Relaxed surfaces of Pd2Au5 (C2/c)

Miller indices refer to the conventional cell with roughly a = 13.0 Å, b = 5.0 Å, c = 7.5 Å, beta = 91.7°. A slab's termination, or an adsorbate's site, needn't be the most stable one. Unless it was free, the lattice is the bulk crystal's, which may come from another functional.

A (201) slab (30 Au and 12 Pd atoms), relaxed in r2SCAN:
42
Lattice="4.9065 0 0 -2.4533 9.9875 0 0 0 26.3491" pbc="T T F"
Au -0.859 5.694 7.121
Au 1.611 7.141 7.139
Au 4.042 0.027 7.198
Au 4.032 2.854 7.188
Au -0.839 8.566 7.152
Pd 1.593 1.425 7.26
Pd 1.593 4.3 7.254
Pd 3.296 1.43 9.583
Au 0.84 2.839 9.566
Au 3.27 4.284 9.59
Au 0.813 5.717 9.585
Au -1.611 7.158 9.619
Pd 0.842 8.559 9.568
Au -1.594 9.985 9.584
Au 1.595 9.969 11.924
Au 1.628 1.427 11.981
Au 4.079 2.857 11.983
Au 1.596 4.306 12.027
Pd -0.86 5.706 11.975
Au 1.574 7.139 11.969
Pd -0.862 8.567 11.967
Au -1.596 7.114 14.322
Au 0.825 0.005 14.368
Au 3.312 1.451 14.425
Pd 0.862 2.853 14.382
Au 3.332 4.281 14.38
Pd 0.86 5.714 14.374
Au 0.828 8.563 14.366
Au 1.611 4.262 16.73
Pd 4.064 0.003 16.766
Au 1.594 1.435 16.765
Pd 4.065 2.861 16.781
Au -0.813 5.703 16.764
Au 1.637 7.136 16.759
Au -0.84 8.581 16.783
Pd 0.86 0.008 19.089
Pd -1.593 7.12 19.095
Au 3.317 1.405 19.151
Au 0.839 2.854 19.197
Au 3.295 4.279 19.211
Au 0.859 5.726 19.229
Au 0.874 8.566 19.161

A (010) slab (50 Au and 20 Pd atoms), relaxed in r2SCAN with the first 28 atoms held:
70
Lattice="7.4563 0 0 0.3841 12.8456 0 0 0 24.8889" pbc="T T F"
Au 5.784 6.423 10.346
Pd 6.688 0.916 10.362
Au 1.412 2.749 10.389
Au 3.589 4.632 10.361
Au 0.524 8.214 10.361
Au 2.7 10.097 10.389
Pd 4.88 11.929 10.362
Au 5.141 2.749 12.047
Au 6.428 10.097 12.047
Pd 2.96 0.916 12.074
Au 7.317 4.632 12.074
Au 2.056 6.423 12.089
Au 4.252 8.214 12.074
Pd 1.152 11.929 12.074
Au 5.592 0 12.8
Au 0.332 1.791 12.815
Au 2.508 3.674 12.842
Pd 4.688 5.506 12.815
Pd 6.88 7.339 12.815
Au 1.604 9.172 12.842
Au 3.781 11.055 12.815
Au 1.864 0 14.543
Au 4.06 1.791 14.528
Au 6.236 3.674 14.5
Pd 0.96 5.506 14.527
Pd 3.152 7.339 14.527
Au 5.333 9.172 14.5
Au 7.509 11.055 14.528
Au 5.123 2.773 7.247
Au 6.445 10.072 7.247
Au 7.302 4.644 7.274
Au 2.056 6.423 7.315
Au 4.267 8.202 7.274
Pd 2.958 0.926 7.363
Pd 1.154 11.92 7.363
Au 0.319 1.814 7.747
Au 3.793 11.032 7.747
Au 5.592 0 7.8
Au 2.49 3.668 7.753
Au 1.622 9.178 7.753
Pd 4.681 5.492 7.884
Pd 6.888 7.354 7.884
Au 1.864 0 9.707
Au 4.057 1.8 9.682
Au 6.246 3.667 9.652
Pd 0.968 5.495 9.677
Pd 3.144 7.351 9.677
Au 5.323 9.179 9.652
Au 7.512 11.045 9.682
Pd 6.68 0.928 15.212
Au 1.403 2.756 15.237
Au 3.592 4.622 15.207
Au 5.784 6.423 15.182
Au 0.521 8.223 15.207
Au 2.71 10.09 15.237
Pd 4.888 11.918 15.212
Pd 2.967 0.931 17.005
Pd 1.145 11.915 17.005
Au 5.159 2.755 17.136
Au 7.33 4.609 17.142
Au 2.056 6.423 17.089
Au 4.239 8.236 17.142
Au 6.41 10.091 17.136
Pd 4.69 5.497 17.526
Pd 6.878 7.348 17.526
Au 5.592 0 17.573
Au 0.347 1.779 17.615
Au 2.525 3.649 17.642
Au 1.587 9.196 17.642
Au 3.765 11.067 17.615

A (100) slab (20 Au and 8 Pd atoms), relaxed in r2SCAN:
28
Lattice="4.9065 0 0 0 7.4563 0 0 0 26.2007" pbc="T T F"
Au 0.817 2.282 7.313
Au 4.09 6.01 7.313
Au 3.293 3.388 8.03
Au 1.614 7.116 8.03
Pd 4.048 0.779 8.955
Pd 0.859 4.507 8.955
Au 1.627 1.848 9.924
Au 3.28 5.576 9.924
Pd 4.083 2.959 10.807
Pd 0.824 6.687 10.807
Au 3.296 0.332 11.678
Au 1.611 4.06 11.678
Au 0.817 1.41 12.644
Au 4.089 5.138 12.644
Au 3.27 2.51 13.557
Au 1.636 6.238 13.557
Au 0.843 3.589 14.522
Au 4.064 7.317 14.522
Pd 1.629 0.961 15.393
Pd 3.277 4.69 15.393
Au 4.08 2.072 16.277
Au 0.826 5.8 16.277
Pd 1.595 3.141 17.246
Pd 3.312 6.869 17.246
Au 0.839 0.532 18.171
Au 4.067 4.261 18.171
Au 3.27 1.639 18.888
Au 1.636 5.367 18.888
